Relaxed surfaces of Ti4SiB7 (Pmmm)

Miller indices refer to the conventional cell with roughly a = 3.2 Å, b = 3.0 Å, c = 44.7 Å. A slab's termination, or an adsorbate's site, needn't be the most stable one. Unless it was free, the lattice is the bulk crystal's, which may come from another functional.

A (001) slab with B14Ti7 beyond the crystal's formula (B56Si6Ti31), relaxed in PBEsol:
93
Lattice="3.0213 0 0 0 3.2061 0 0 0 98.6264" pbc="T T F"
Si 0 0 7.389
Ti 1.511 1.603 8.761
B 0 0 9.53
B 1.511 0 10.432
Ti 0 1.603 11.305
B 1.511 0 12.177
B 0 0 13.05
Ti 1.511 1.603 13.915
B 0 0 14.787
B 1.511 0 15.658
Ti 0 1.603 16.53
B 1.511 0 17.398
B 0 0 18.269
Ti 1.511 1.603 19.139
B 0 0 20.009
B 1.511 0 20.879
Ti 0 1.603 21.75
B 1.511 0 22.619
B 0 0 23.489
Ti 1.511 1.603 24.36
B 0 0 25.23
B 1.511 0 26.1
Ti 0 1.603 26.97
B 1.511 0 27.84
B 0 0 28.71
Ti 1.511 1.603 29.58
B 0 0 30.451
B 1.511 0 31.32
Ti 0 1.603 32.19
B 1.511 0 33.061
B 0 0 33.93
Ti 1.511 1.603 34.801
B 0 0 35.67
B 1.511 0 36.54
Ti 0 1.603 37.409
B 1.511 0 38.281
B 0 0 39.149
Ti 1.511 1.603 40.022
B 0 0 40.889
B 1.511 0 41.756
Ti 0 1.603 42.631
B 1.511 0 43.509
B 0 0 44.387
Ti 1.511 1.603 45.167
Si 0 0 46.579
Si 1.511 1.603 47.871
Ti 0 0 49.313
Si 1.511 1.603 50.755
Si 0 0 52.047
Ti 1.511 1.603 53.459
B 0 0 54.239
B 1.511 0 55.117
Ti 0 1.603 55.995
B 1.511 0 56.87
B 0 0 57.737
Ti 1.511 1.603 58.605
B 0 0 59.478
B 1.511 0 60.345
Ti 0 1.603 61.218
B 1.511 0 62.087
B 0 0 62.956
Ti 1.511 1.603 63.826
B 0 0 64.697
B 1.511 0 65.566
Ti 0 1.603 66.437
B 1.511 0 67.306
B 0 0 68.176
Ti 1.511 1.603 69.046
B 0 0 69.917
B 1.511 0 70.786
Ti 0 1.603 71.656
B 1.511 0 72.527
B 0 0 73.396
Ti 1.511 1.603 74.266
B 0 0 75.137
B 1.511 0 76.007
Ti 0 1.603 76.876
B 1.511 0 77.747
B 0 0 78.617
Ti 1.511 1.603 79.488
B 0 0 80.357
B 1.511 0 81.229
Ti 0 1.603 82.097
B 1.511 0 82.968
B 0 0 83.839
Ti 1.511 1.603 84.711
B 0 0 85.576
B 1.511 0 86.449
Ti 0 1.603 87.321
B 1.511 0 88.194
B 0 0 89.096
Ti 1.511 1.603 89.866
Si 0 0 91.237

A (001) slab with B14Ti6 beyond the crystal's formula (B112Si14Ti62), relaxed in PBEsol:
188
Lattice="3.2061 0 0 0 6.0425 0 0 0 101.214" pbc="T T F"
Si 1.603 4.532 7.425
Si 0 3.031 8.636
Si 0 6.032 8.636
Ti 1.603 1.511 10.066
Ti 1.603 4.532 10.071
B 0 3.027 10.831
B 0 6.037 10.831
B 0 1.511 11.714
B 0 4.532 11.734
Ti 1.603 0.004 12.597
Ti 1.603 3.018 12.597
B 0 1.511 13.472
B 0 4.532 13.475
B 0 0 14.342
B 0 3.021 14.342
Ti 1.603 1.511 15.209
Ti 1.603 4.532 15.214
B 0 0 16.082
B 0 3.021 16.082
B 0 1.511 16.951
B 0 4.532 16.951
Ti 1.603 0 17.823
Ti 1.603 3.021 17.823
B 0 1.511 18.692
B 0 4.532 18.692
B 0 0 19.562
B 0 3.021 19.562
Ti 1.603 1.511 20.432
Ti 1.603 4.532 20.431
B 0 0 21.302
B 0 3.021 21.302
B 0 1.511 22.171
B 0 4.532 22.171
Ti 1.603 0 23.042
Ti 1.603 3.021 23.042
B 0 1.511 23.911
B 0 4.532 23.911
B 0 0 24.781
B 0 3.021 24.781
Ti 1.603 1.511 25.651
Ti 1.603 4.532 25.651
B 0 0 26.521
B 0 3.021 26.521
B 0 1.511 27.391
B 0 4.532 27.391
Ti 1.603 0 28.261
Ti 1.603 3.021 28.261
B 0 1.511 29.131
B 0 4.532 29.131
B 0 0 30
B 0 3.021 30
Ti 1.603 1.511 30.871
Ti 1.603 4.532 30.87
B 0 0 31.741
B 0 3.021 31.741
B 0 1.511 32.61
B 0 4.532 32.61
Ti 1.603 0 33.479
Ti 1.603 3.021 33.479
B 0 1.511 34.351
B 0 4.532 34.351
B 0 0 35.22
B 0 3.021 35.22
Ti 1.603 1.511 36.09
Ti 1.603 4.532 36.09
B 0 0 36.96
B 0 3.021 36.96
B 0 1.511 37.83
B 0 4.532 37.83
Ti 1.603 0 38.699
Ti 1.603 3.021 38.699
B 0 1.511 39.571
B 0 4.532 39.571
B 0 0 40.439
B 0 3.021 40.439
Ti 1.603 1.511 41.312
Ti 1.603 4.532 41.312
B 0 0 42.18
B 0 3.021 42.18
B 0 1.511 43.047
B 0 4.532 43.047
Ti 1.603 0 43.922
Ti 1.603 3.021 43.922
B 0 1.511 44.8
B 0 4.532 44.8
B 0 0 45.678
B 0 3.021 45.678
Ti 1.603 1.511 46.459
Ti 1.603 4.532 46.459
Si 0 0 47.871
Si 0 3.021 47.871
Si 1.603 1.511 49.163
Si 1.603 4.532 49.163
Ti 0 0 50.607
Ti 0 3.021 50.607
Si 1.603 1.511 52.051
Si 1.603 4.532 52.051
Si 0 0 53.343
Si 0 3.021 53.343
Ti 1.603 1.511 54.755
Ti 1.603 4.532 54.755
B 0 0 55.536
B 0 3.021 55.536
B 0 1.511 56.414
B 0 4.532 56.414
Ti 1.603 0 57.292
Ti 1.603 3.021 57.292
B 0 1.511 58.167
B 0 4.532 58.167
B 0 0 59.034
B 0 3.021 59.034
Ti 1.603 1.511 59.902
Ti 1.603 4.532 59.902
B 0 0 60.775
B 0 3.021 60.775
B 0 1.511 61.643
B 0 4.532 61.643
Ti 1.603 0 62.515
Ti 1.603 3.021 62.515
B 0 1.511 63.384
B 0 4.532 63.384
B 0 0 64.254
B 0 3.021 64.254
Ti 1.603 1.511 65.124
Ti 1.603 4.532 65.124
B 0 0 65.994
B 0 3.021 65.994
B 0 1.511 66.863
B 0 4.532 66.863
Ti 1.603 0 67.735
Ti 1.603 3.021 67.735
B 0 1.511 68.604
B 0 4.532 68.604
B 0 0 69.473
B 0 3.021 69.473
Ti 1.603 1.511 70.344
Ti 1.603 4.532 70.343
B 0 0 71.214
B 0 3.021 71.214
B 0 1.511 72.083
B 0 4.532 72.083
Ti 1.603 0 72.953
Ti 1.603 3.021 72.953
B 0 1.511 73.823
B 0 4.532 73.823
B 0 0 74.693
B 0 3.021 74.693
Ti 1.603 1.511 75.563
Ti 1.603 4.532 75.563
B 0 0 76.433
B 0 3.021 76.433
B 0 1.511 77.303
B 0 4.532 77.303
Ti 1.603 0 78.172
Ti 1.603 3.021 78.172
B 0 1.511 79.043
B 0 4.532 79.043
B 0 0 79.912
B 0 3.021 79.912
Ti 1.603 1.511 80.783
Ti 1.603 4.532 80.782
B 0 0 81.652
B 0 3.021 81.652
B 0 1.511 82.522
B 0 4.532 82.522
Ti 1.603 0 83.391
Ti 1.603 3.021 83.391
B 0 1.511 84.263
B 0 4.532 84.263
B 0 0 85.132
B 0 3.021 85.132
Ti 1.603 1.511 86
Ti 1.603 4.532 86.005
B 0 0 86.872
B 0 3.021 86.872
B 0 1.511 87.739
B 0 4.532 87.742
Ti 1.603 3.025 88.617
Ti 1.603 6.039 88.617
B 0 1.511 89.48
B 0 4.532 89.5
B 0 0.005 90.383
B 0 3.016 90.383
Ti 1.603 1.511 91.143
Ti 1.603 4.532 91.148
Si 0 0.01 92.578
Si 0 3.011 92.578
Si 1.603 1.511 93.789

A (001) slab with B7SiTi3 beyond the crystal's formula (B56Si8Ti31), relaxed in PBEsol:
95
Lattice="3.0213 0 0 0 3.2061 0 0 0 101.214" pbc="T T F"
Si 1.511 1.603 7.401
Si 0 0 8.651
Ti 1.511 1.603 10.071
B 0 0 10.832
B 1.511 0 11.725
Ti 0 1.603 12.602
B 1.511 0 13.472
B 0 0 14.342
Ti 1.511 1.603 15.21
B 0 0 16.081
B 1.511 0 16.951
Ti 0 1.603 17.823
B 1.511 0 18.692
B 0 0 19.562
Ti 1.511 1.603 20.432
B 0 0 21.302
B 1.511 0 22.172
Ti 0 1.603 23.043
B 1.511 0 23.913
B 0 0 24.782
Ti 1.511 1.603 25.653
B 0 0 26.523
B 1.511 0 27.392
Ti 0 1.603 28.262
B 1.511 0 29.133
B 0 0 30.002
Ti 1.511 1.603 30.872
B 0 0 31.742
B 1.511 0 32.612
Ti 0 1.603 33.481
B 1.511 0 34.352
B 0 0 35.221
Ti 1.511 1.603 36.092
B 0 0 36.962
B 1.511 0 37.831
Ti 0 1.603 38.7
B 1.511 0 39.573
B 0 0 40.441
Ti 1.511 1.603 41.313
B 0 0 42.181
B 1.511 0 43.049
Ti 0 1.603 43.923
B 1.511 0 44.801
B 0 0 45.679
Ti 1.511 1.603 46.46
Si 0 0 47.872
Si 1.511 1.603 49.164
Ti 0 0 50.607
Si 1.511 1.603 52.05
Si 0 0 53.342
Ti 1.511 1.603 54.754
B 0 0 55.535
B 1.511 0 56.413
Ti 0 1.603 57.291
B 1.511 0 58.166
B 0 0 59.033
Ti 1.511 1.603 59.901
B 0 0 60.773
B 1.511 0 61.641
Ti 0 1.603 62.514
B 1.511 0 63.383
B 0 0 64.252
Ti 1.511 1.603 65.122
B 0 0 65.993
B 1.511 0 66.862
Ti 0 1.603 67.733
B 1.511 0 68.602
B 0 0 69.472
Ti 1.511 1.603 70.342
B 0 0 71.212
B 1.511 0 72.081
Ti 0 1.603 72.952
B 1.511 0 73.822
B 0 0 74.691
Ti 1.511 1.603 75.561
B 0 0 76.432
B 1.511 0 77.301
Ti 0 1.603 78.171
B 1.511 0 79.042
B 0 0 79.912
Ti 1.511 1.603 80.782
B 0 0 81.652
B 1.511 0 82.522
Ti 0 1.603 83.391
B 1.511 0 84.263
B 0 0 85.133
Ti 1.511 1.603 86.004
B 0 0 86.872
B 1.511 0 87.742
Ti 0 1.603 88.612
B 1.511 0 89.489
B 0 0 90.382
Ti 1.511 1.603 91.143
Si 0 0 92.563
Si 1.511 1.603 93.813

A (001) slab with Si4 beyond the crystal's formula (B56Si12Ti32), relaxed in PBEsol:
100
Lattice="3.0213 0 0 0 6.4122 0 0 0 62.2873" pbc="T T F"
Si 1.511 2.027 8.016
Si 1.511 4.385 8.016
Ti 0 0 8.754
Si 1.511 1.551 10.352
Si 1.511 4.861 10.352
Si 0 0 11.534
Si 0 3.206 11.554
Ti 1.511 1.595 12.944
Ti 1.511 4.818 12.944
B 0 0 13.739
B 0 3.206 13.718
B 1.511 0 14.61
B 1.511 3.206 14.603
Ti 0 1.601 15.481
Ti 0 4.811 15.481
B 1.511 0 16.362
B 1.511 3.206 16.354
B 0 0 17.227
B 0 3.206 17.224
Ti 1.511 1.604 18.094
Ti 1.511 4.808 18.094
B 0 0 18.967
B 0 3.206 18.965
B 1.511 0 19.834
B 1.511 3.206 19.834
Ti 0 1.604 20.707
Ti 0 4.808 20.707
B 1.511 0 21.576
B 1.511 3.206 21.576
B 0 0 22.445
B 0 3.206 22.445
Ti 1.511 1.603 23.315
Ti 1.511 4.809 23.315
B 0 0 24.186
B 0 3.206 24.186
B 1.511 0 25.054
B 1.511 3.206 25.054
Ti 0 1.603 25.925
Ti 0 4.809 25.925
B 1.511 0 26.795
B 1.511 3.206 26.795
B 0 0 27.664
B 0 3.206 27.664
Ti 1.511 1.603 28.534
Ti 1.511 4.809 28.534
B 0 0 29.404
B 0 3.206 29.404
B 1.511 0 30.273
B 1.511 3.206 30.273
Ti 0 1.603 31.144
Ti 0 4.809 31.144
B 1.511 0 32.014
B 1.511 3.206 32.014
B 0 0 32.883
B 0 3.206 32.883
Ti 1.511 1.603 33.753
Ti 1.511 4.809 33.753
B 0 0 34.623
B 0 3.206 34.623
B 1.511 0 35.492
B 1.511 3.206 35.492
Ti 0 1.603 36.362
Ti 0 4.809 36.362
B 1.511 0 37.233
B 1.511 3.206 37.233
B 0 0 38.102
B 0 3.206 38.102
Ti 1.511 1.603 38.972
Ti 1.511 4.809 38.972
B 0 0 39.842
B 0 3.206 39.842
B 1.511 0 40.712
B 1.511 3.206 40.711
Ti 0 1.602 41.58
Ti 0 4.81 41.58
B 1.511 0 42.454
B 1.511 3.206 42.453
B 0 0 43.322
B 0 3.206 43.32
Ti 1.511 1.602 44.193
Ti 1.511 4.81 44.193
B 0 0 45.064
B 0 3.206 45.06
B 1.511 0 45.934
B 1.511 3.206 45.925
Ti 0 1.605 46.806
Ti 0 4.807 46.806
B 1.511 0 47.684
B 1.511 3.206 47.677
B 0 3.206 48.548
B 0 0 48.57
Ti 1.511 1.611 49.343
Ti 1.511 4.801 49.343
Si 0 0 50.733
Si 0 3.206 50.753
Si 1.511 1.655 51.935
Si 1.511 4.757 51.935
Ti 0 3.206 53.533
Si 1.511 1.179 54.271
Si 1.511 5.234 54.271
